Relaxed structures from a DFT study of interstitial H near the interface of HfO2/SiO2 on Si0.75Ge0.25(001) strained to Si

They can include metastable forms and reference structures, such as a clean host or a free molecule. Learned potentials proposed many of the starting structures, and made any amorphous part.

A periodic cell (Ge44H9Hf66O260Si200, charge -1), relaxed in HSE06:
579
Lattice="10.8885 10.8885 0 -10.8885 10.8885 0 1.0626 -0.3853 38.1647" pbc="T T T"
O -7.941 13.653 0.139
O -2.437 8.131 0.225
Si -1.312 9.305 0.219
O 2.922 13.592 0.241
Si -6.753 14.767 0.235
O -2.494 18.988 0.157
Si -1.32 20.109 0.203
Si 2.102 7.094 0.292
Si -6.703 9.364 0.319
Si 4.133 14.682 0.278
Si 1.715 1.732 0.38
Si 4.205 9.385 0.375
Si -1.59 14.442 0.428
Si -3.629 17.861 0.405
Si 2.063 17.976 0.372
Si -3.536 6.975 0.512
Si 1.83 12.418 0.548
Si -3.259 12.723 0.467
Si 7.65 12.653 0.54
Si -1.621 3.552 0.564
Si 0.359 8.166 1.52
Si 3.143 5.514 1.645
Ge -7.947 10.925 1.579
Si -2.308 10.95 1.645
Si 5.801 13.625 1.644
Si -5.106 13.663 1.596
Si 3.15 16.366 1.646
Si 0.332 19.047 1.574
Ge -5.193 8.167 1.685
Ge 5.703 8.156 1.709
Si 8.635 10.895 1.681
Ge 0.181 13.578 1.737
Ge -2.467 16.246 1.684
Ge 0.182 2.727 1.829
Ge -2.445 5.368 1.821
Ge 3.052 10.859 1.791
Si -6.477 12.259 2.943
Ge 1.656 4.214 3.028
Si -0.944 6.798 2.995
Si -9.275 9.534 3.02
Ge -3.779 9.619 3.002
Ge 7.129 9.597 3.027
Ge 1.64 15.06 2.992
Si -0.995 17.648 2.967
Si -6.472 6.777 3.125
Si 4.413 6.781 3.144
Si 1.615 9.474 3.069
Si 4.479 12.257 3.06
Si -3.863 14.974 3.117
Si -1.014 1.26 3.22
Si -3.869 4.067 3.174
Si -1.043 12.177 3.182
Si -7.891 8.178 4.39
Ge -2.386 8.153 4.364
Si 3.003 8.156 4.441
Si -5.189 10.927 4.402
Ge -7.85 13.612 4.367
Si -2.459 13.594 4.435
Ge 3.027 13.615 4.387
Si 0.283 16.358 4.437
Ge -2.384 19.011 4.379
Si -2.444 2.686 4.462
Si -5.155 5.451 4.534
Si 0.302 5.5 4.476
Si -10.529 10.831 4.528
Si 0.333 10.839 4.498
Si 5.755 10.905 4.469
Si -5.139 16.335 4.519
Si -1.066 4.084 5.801
Si -3.762 6.819 5.83
Si 1.659 6.822 5.814
Si -6.523 9.536 5.782
Si -1.063 9.51 5.799
Si 4.376 9.527 5.812
Si 1.673 12.243 5.823
Si 7.097 12.242 5.82
Si -9.2 12.256 5.83
Si -3.827 12.25 5.77
Si -6.529 14.974 5.798
Si -1.076 14.967 5.794
Si 4.343 14.984 5.812
Si -3.766 17.695 5.843
Si 1.643 17.715 5.758
Si -1.051 20.379 5.803
Si 0.296 2.721 7.183
Ge 3.001 5.445 7.194
Si -2.405 5.457 7.186
Ge 0.26 8.134 7.198
Si -5.152 8.179 7.176
Si 5.742 8.168 7.197
Si -7.841 10.913 7.188
Ge -2.456 10.878 7.154
Si 3.041 10.913 7.191
Ge 8.462 10.86 7.181
Ge -5.194 13.588 7.169
Si 0.286 13.604 7.175
Ge 5.693 13.592 7.171
Si -2.404 16.337 7.191
Ge 2.98 16.354 7.179
Ge 0.268 19.004 7.194
Si -1.077 12.242 8.539
Si -1.059 1.353 8.551
Ge -3.819 4.112 8.562
Si 1.621 4.085 8.575
Si -6.497 6.807 8.553
Si -1.096 6.784 8.614
Si 4.398 6.796 8.569
Si -3.81 9.523 8.573
Si 7.087 9.515 8.586
Ge -9.245 9.552 8.56
Ge 1.64 9.556 8.567
Si -6.521 12.242 8.605
Si 4.364 12.246 8.604
Ge -3.818 14.993 8.565
Si 1.612 14.978 8.562
Si -1.093 17.666 8.616
Si 0.223 -0.019 9.937
Si 3.015 2.768 9.924
Si -5.131 10.896 9.95
Si 0.211 10.876 9.93
Si 5.757 10.898 9.947
Si 3.01 13.664 9.915
Ge -2.461 2.679 9.962
Si 0.273 5.428 9.963
Si 5.699 5.447 9.972
Si -5.196 5.456 9.961
Ge -7.854 8.156 9.971
Si -2.465 8.167 9.954
Ge 3.031 8.153 9.971
Si 8.43 8.16 9.963
Ge -2.462 13.564 9.967
Si 0.272 16.312 9.965
Si 1.613 12.269 11.145
Si 1.62 1.375 11.154
Si -1.125 4.097 11.294
Si -3.846 6.819 11.293
Si 1.62 6.788 11.339
Si 7.047 6.813 11.3
Si -6.451 9.544 11.3
Si 4.436 9.544 11.295
Si -1.125 14.982 11.296
Si 1.622 17.675 11.336
Si 4.368 4.092 11.376
Si -1.136 9.527 11.363
Si 9.757 9.525 11.367
Si -3.828 12.211 11.412
Si 7.061 12.214 11.408
Si 4.365 14.986 11.369
Ge -7.868 10.972 12.527
Ge 3.015 10.974 12.518
Ge 0.222 2.635 12.555
Ge 0.222 13.524 12.556
Ge -2.505 5.459 12.695
Si 3.027 5.514 12.715
Si 0.257 8.155 12.691
Ge -2.503 16.34 12.7
Si 3.028 16.404 12.716
Si 0.26 19.04 12.692
Ge -5.15 8.172 12.76
Ge 5.737 8.174 12.755
Si -2.501 10.839 12.811
Si 8.387 10.842 12.809
Si -5.175 13.596 12.779
Si 5.711 13.6 12.772
Ge 1.608 4.057 13.892
Si -9.196 9.569 13.877
Si 1.691 9.572 13.874
Ge 1.608 14.946 13.892
Si -1.104 6.83 14.086
Si -6.551 12.204 14.097
Si -1.077 12.186 14.069
Si 4.334 12.204 14.089
Si 9.81 12.187 14.07
Si -1.103 17.713 14.084
Si -6.61 6.904 14.191
Si 4.277 6.907 14.185
Si -3.86 14.976 14.163
Si 7.025 14.982 14.157
Ge -3.81 9.502 14.357
Ge 7.075 9.503 14.353
Si 2.669 2.476 15.241
Si 0.062 5.187 15.238
Si 2.67 13.365 15.239
Si 0.061 16.072 15.241
Si 0.582 0.146 15.292
Si -2.149 2.951 15.318
Si 0.584 11.036 15.293
Si -2.146 13.83 15.326
Si 5.873 5.742 15.443
Si -7.591 8.757 15.364
Si 3.29 8.754 15.364
Si -5.787 10.401 15.41
Si 5.096 10.4 15.406
Si -5.016 5.741 15.454
Si -2.605 7.807 15.634
Si 8.282 7.807 15.623
O 1.601 1.343 15.728
O 1.603 12.232 15.731
O -1.039 4.075 15.787
O -1.036 14.956 15.793
O -3.787 6.721 15.895
O 7.098 6.722 15.894
H 0.822 5.788 16.353
H 0.825 16.676 16.351
O 3.052 3.272 16.595
O 8.171 13.081 16.646
O 3.061 14.165 16.59
O 0.326 10.211 16.688
O -2.705 13.057 16.652
O 0.331 21.1 16.689
O 5.117 5.383 16.84
O 2.497 8.627 16.827
H -5.536 10.818 16.819
H 5.348 10.823 16.813
O 2.513 19.526 16.831
O 5.13 16.276 16.86
O -1.967 8.064 17.124
O -1.958 18.958 17.107
Si 1.292 9.338 17.678
Si 1.3 20.228 17.676
O -4.434 14.407 18.004
O 6.461 14.42 18.043
Si 2.575 3.361 18.136
Si -3.048 13.583 18.145
Si 7.848 13.594 18.147
Si 2.573 14.254 18.128
O -0.851 16.784 18.142
Si 5.302 4.624 18.246
O -0.842 5.899 18.159
O 1.053 14.854 18.234
O 1.057 3.965 18.254
Si 5.302 15.521 18.27
Si -1.082 18.373 18.349
Si -1.092 7.484 18.369
O 0.341 8.234 18.379
O 0.358 19.107 18.36
O -1.68 3.466 18.633
O -1.69 14.352 18.63
O 3.817 4.205 18.774
Si -0.401 4.477 18.819
O -8.929 10.253 18.832
O 1.965 10.253 18.825
O -8.234 12.78 18.769
O 2.644 12.783 18.757
O 3.812 15.096 18.778
Si -0.407 15.363 18.801
O -3.469 12.381 19.111
O 7.445 12.369 19.091
O 5.936 5.544 19.411
O -4.971 5.554 19.448
Si -8.853 11.625 19.696
Si 2.028 11.628 19.685
O -1.893 7.717 19.783
O -1.871 18.627 19.762
O 0.526 1.236 20.045
O 0.511 12.112 20.027
O -4.286 10.065 20.12
O 6.622 10.065 20.096
O -0.217 4.713 20.39
Si -3.415 11.422 20.402
Si 7.494 11.418 20.384
O -0.212 15.6 20.37
O -1.822 11.128 20.583
O 9.086 11.128 20.588
Si -4.571 16.063 20.943
Si -4.568 5.176 20.973
O -8.001 11.435 21.042
O 2.877 11.457 21.033
Si -0.545 1.015 21.21
O -3.131 4.516 21.249
Si -0.557 11.896 21.196
O -3.135 15.406 21.236
Si -1.756 7.964 21.384
Hf 5.936 8.795 21.424
Si -1.729 18.869 21.361
Hf -4.957 8.791 21.452
O 6.311 6.656 21.615
O 5.211 15.045 21.6
O -5.696 15.051 21.556
O -4.582 6.648 21.668
O 3.16 5.747 21.779
O -0.607 8.939 21.761
O -3.878 12.078 21.791
O 7.025 12.086 21.765
O 3.188 16.639 21.839
O -0.577 19.833 21.76
O -0.917 2.398 22.043
Hf -1.243 4.447 21.994
O -6.796 8.219 22.043
O 4.081 8.221 21.954
O -0.919 13.284 22.025
Hf -1.243 15.331 21.97
O 7.799 8.546 22.147
O -1.643 6.559 22.238
O -3.104 8.542 22.187
O -1.62 17.453 22.198
O 2.774 3.125 22.296
Si 3.794 4.357 22.313
O 1.488 7.711 22.253
O 2.783 14.035 22.332
O 1.498 18.586 22.307
Si 3.824 15.25 22.372
Si 2.946 7.188 22.464
O 0.086 11.151 22.481
O 10.992 11.164 22.496
Si 2.955 18.069 22.537
O -5.523 10.242 22.739
O 5.345 10.267 22.685
Hf 3.073 11.928 22.948
Hf -7.82 11.924 22.955
O 0.313 4.788 23.313
Hf 0.63 9.222 23.267
O 0.313 15.686 23.285
Hf 0.642 20.122 23.287
Hf 7.512 6.635 23.434
O -8.354 9.948 23.444
O 2.523 9.943 23.413
Hf -3.389 6.628 23.501
Hf -4.379 11.732 23.69
Hf 6.507 11.746 23.654
O -6.062 12.83 23.718
O 4.839 12.853 23.7
O 1.512 1.824 23.888
O 1.5 12.701 23.86
O -4.496 15.901 23.921
O 3.75 4.593 23.966
O -4.496 5.01 24.009
O 3.767 15.477 24.025
Hf -0.525 1.539 24.113
O -2.111 4.849 24.102
O 3.284 7.204 24.134
O 5.808 7.625 24.119
Hf -0.532 12.415 24.097
O -2.561 12.877 24.135
O -2.112 15.762 24.063
O -5.079 7.601 24.222
Hf 4.378 9.196 24.228
O 8.332 12.872 24.152
O 3.283 18.087 24.207
Hf 1.769 3.828 24.348
Hf -6.507 9.182 24.285
Hf 1.754 14.71 24.329
O 0.495 7.799 24.772
Hf -0.538 16.945 24.835
O 0.509 18.722 24.805
Hf -0.55 6.014 24.9
O -0.355 10.595 24.88
O 10.561 10.605 24.885
O -2.239 18.363 24.872
O -2.248 7.41 24.971
O 6.129 10.171 25.008
Hf 4.96 5.93 25.073
O -4.749 10.156 25.066
O 3.638 11.25 25.146
Hf -3.472 14.509 25.131
O -7.253 11.241 25.201
Hf 7.42 14.492 25.185
Hf 4.958 16.803 25.186
O 0.028 3.058 25.428
O 0.028 13.931 25.396
O 1.303 5.476 25.605
O 1.282 16.371 25.592
O -4.39 12.577 25.678
O 6.494 12.571 25.67
Hf 4.451 13.104 25.845
Hf -6.421 13.089 25.862
O 2.621 13.885 26.035
O -5.38 14.918 26.026
O 2.636 3.006 26.064
Hf 2.093 7.315 26.11
O 3.62 8.783 26.101
O 5.5 14.893 26.105
O -7.253 8.775 26.173
Hf 2.089 18.182 26.175
O 6.597 6.302 26.398
O -4.286 6.262 26.525
O 3.699 6.024 26.607
O 8.488 9.806 26.63
O -2.37 9.724 26.706
O -1.221 16.901 26.684
O 3.664 16.899 26.695
O -1.167 5.97 26.778
Hf 8.187 7.627 26.868
Hf -0.459 10.425 26.945
Hf 10.422 10.391 26.937
Hf -4.152 10.6 26.941
Hf 6.717 10.694 26.879
O 1.349 0.767 26.995
Hf -2.67 7.545 26.986
O 1.179 9.104 26.97
Hf -7.971 10.473 27.039
Hf 2.93 10.477 26.989
O 1.348 11.645 26.969
O -2.998 14.688 27.025
O 1.213 20.006 26.996
O -3.004 3.746 27.079
O -1.081 12.33 27.202
O 9.823 12.317 27.216
Hf 0.836 2.701 27.338
Hf 0.845 13.585 27.314
O -6.289 11.782 27.495
O 4.572 11.802 27.464
O 6.366 8.873 27.66
O -4.489 8.805 27.771
Hf -4.495 15.855 27.98
O -0.989 18.893 28.045
O 1.906 6.913 28.146
Hf 6.405 15.792 28.093
O -0.985 7.888 28.208
O 1.843 17.773 28.222
O -3.738 12.013 28.334
O -0.589 14.808 28.27
O -0.614 3.89 28.378
O 7.121 12.032 28.357
O 2.102 3.84 28.483
Hf -2.135 13.427 28.497
Hf 8.753 13.364 28.54
O -6.115 14.577 28.514
O 2.152 14.642 28.462
Hf 3.307 5.477 28.606
O -2.98 17.142 28.59
O -2.925 6.134 28.724
O 4.803 14.561 28.656
Hf 3.266 16.324 28.744
Hf -1.05 16.771 28.787
Hf -0.98 5.842 28.924
O 5.13 6.444 28.948
O 2.811 9.656 28.874
O -5.773 6.366 29.038
O -8.211 9.726 28.983
O -0.316 10.29 29.02
O 10.559 10.322 29.017
Hf 0.816 8.495 29.067
Hf 0.763 19.395 29.089
Hf -5.431 12.785 29.293
Hf 5.432 12.728 29.412
O 0.876 1.882 29.5
Hf 5.609 8.437 29.49
O 0.81 12.723 29.463
O -3.783 14.339 29.479
Hf -5.283 8.315 29.601
O 7.198 14.346 29.595
O -5.623 10.438 29.846
O 5.236 10.554 29.81
O -7.274 12.395 30.038
O 3.55 12.404 30.082
O 0.282 6.877 30.215
O 0.01 17.854 30.189
Hf 2.292 3.009 30.356
O -1.761 12.787 30.376
O 9.216 12.751 30.406
Hf 2.186 13.899 30.384
O 2.963 5.093 30.52
O 7.24 8.375 30.463
O -3.687 8.132 30.567
O -1.655 15.631 30.576
O 2.695 15.921 30.574
Hf -7.431 10.336 30.68
Hf 3.338 10.361 30.658
Hf -0.123 11.412 30.71
Hf 10.832 11.387 30.692
O 1.246 9.405 30.911
O -1.444 4.666 30.992
O -6.736 8.411 31.039
O 4.296 8.552 31.033
O 0.912 20.202 31.006
O -5.214 13.423 31.348
O -1.27 8.68 31.444
O 5.672 13.481 31.45
Hf -3.204 14.112 31.495
Hf 7.803 14.149 31.562
O 0.632 14.525 31.566
O 1.854 0.84 31.793
O 1.023 3.826 31.758
Si -2.802 8.522 31.849
O 1.776 11.785 31.843
Si -0.675 15.433 31.811
Si 7.585 8.494 32.031
Si -0.348 4.58 32.167
Hf 0.418 7.952 32.204
O -3.971 15.861 32.182
Hf 0.135 18.739 32.234
O 3.387 3.359 32.29
O 9.028 7.902 32.284
O 9.822 10.894 32.329
O -3.836 4.853 32.406
O 2.41 7.26 32.391
O -3.361 9.919 32.429
O 3.23 14.307 32.39
O 7.356 10.005 32.541
O -1.032 11.231 32.471
Hf 2.523 5.242 32.59
O -0.072 16.684 32.614
O 2.118 17.795 32.596
O -3.3 12.554 32.721
Si -6.162 13.464 32.679
Si 4.638 13.556 32.724
O 0.271 5.944 32.761
O 6.356 7.649 32.802
O 7.841 12.613 32.803
O -2.921 7.303 32.891
O -7.799 9.801 32.864
O 3.094 9.866 32.888
O -1.635 14.627 32.889
O 4.611 5.985 33.025
Si -2.534 11.181 33.045
O -6.697 11.966 33.023
O 4.131 12.035 32.989
Hf 1.842 15.739 33.032
Hf -7.149 7.853 33.137
Hf 4.065 8.049 33.08
Si 8.414 11.135 33.063
Si 6.243 5.998 33.176
O -5.479 6.794 33.25
Si -8.212 11.336 33.163
Si 2.638 11.396 33.189
Si -3.993 6.163 33.324
O -0.959 3.648 33.364
O 0.19 8.72 34.029
O -5.478 14.196 33.971
O 0.198 19.567 34.044
O 5.291 14.184 34.074
O 0.509 14.64 34.258
O 1.937 0.768 34.524
Si -1.065 14.577 34.483
O 2.445 5.279 34.554
O 1.969 11.674 34.608
O 6.933 6.033 34.652
O 8.522 10.923 34.681
O -2.627 10.962 34.662
O 2.769 16.147 34.682
O -3.479 5.749 34.81
Si -0.625 3.485 34.975
O 3.512 7.665 34.958
O 3.231 18.655 35.068
O -1.835 13.358 35.205
O -1.632 15.87 35.24
O 0.909 2.995 35.303
O -1.753 18.437 35.416
O -1.626 2.39 35.546
O 3.639 2.436 35.544
O -1.534 7.453 35.54
Si -0.084 8.189 35.524
Si -5.662 13.704 35.53
Si -0.194 18.96 35.474
O -1.031 4.905 35.613
Si 2.526 6.519 35.578
Si -2.899 12.203 35.64
O 6.7 12.598 35.591
Si 5.41 13.54 35.569
Si -2.622 17.079 35.577
Si 2.102 1.927 35.651
Si 8.208 12.086 35.742
O -4.495 12.584 35.664
O 4.121 12.595 35.729
Si 2.404 17.39 35.653
O 0.798 17.689 35.695
Si -2.216 6.015 35.769
O 1.057 7.114 35.878
Si 2.534 12.419 35.947
H 1.858 13.696 36.135
O -0.034 9.255 36.787
O 5.514 14.563 36.841
O -5.394 14.707 36.796
O 0.025 19.973 36.765
O 2.935 5.934 37.047
O 1.982 1.22 37.104
O -2.556 11.763 37.146
O -3.124 16.977 37.121
H -0.091 14.45 37.231
O 2.705 16.869 37.157
O -2.862 5.918 37.254
H -4.993 9.557 37.279
O 2.342 11.483 37.264
O 8.381 11.566 37.254
H -0.021 3.609 37.434
H 5.91 9.647 37.368
O -6.749 7.873 38.028
O 4.142 7.941 38.02
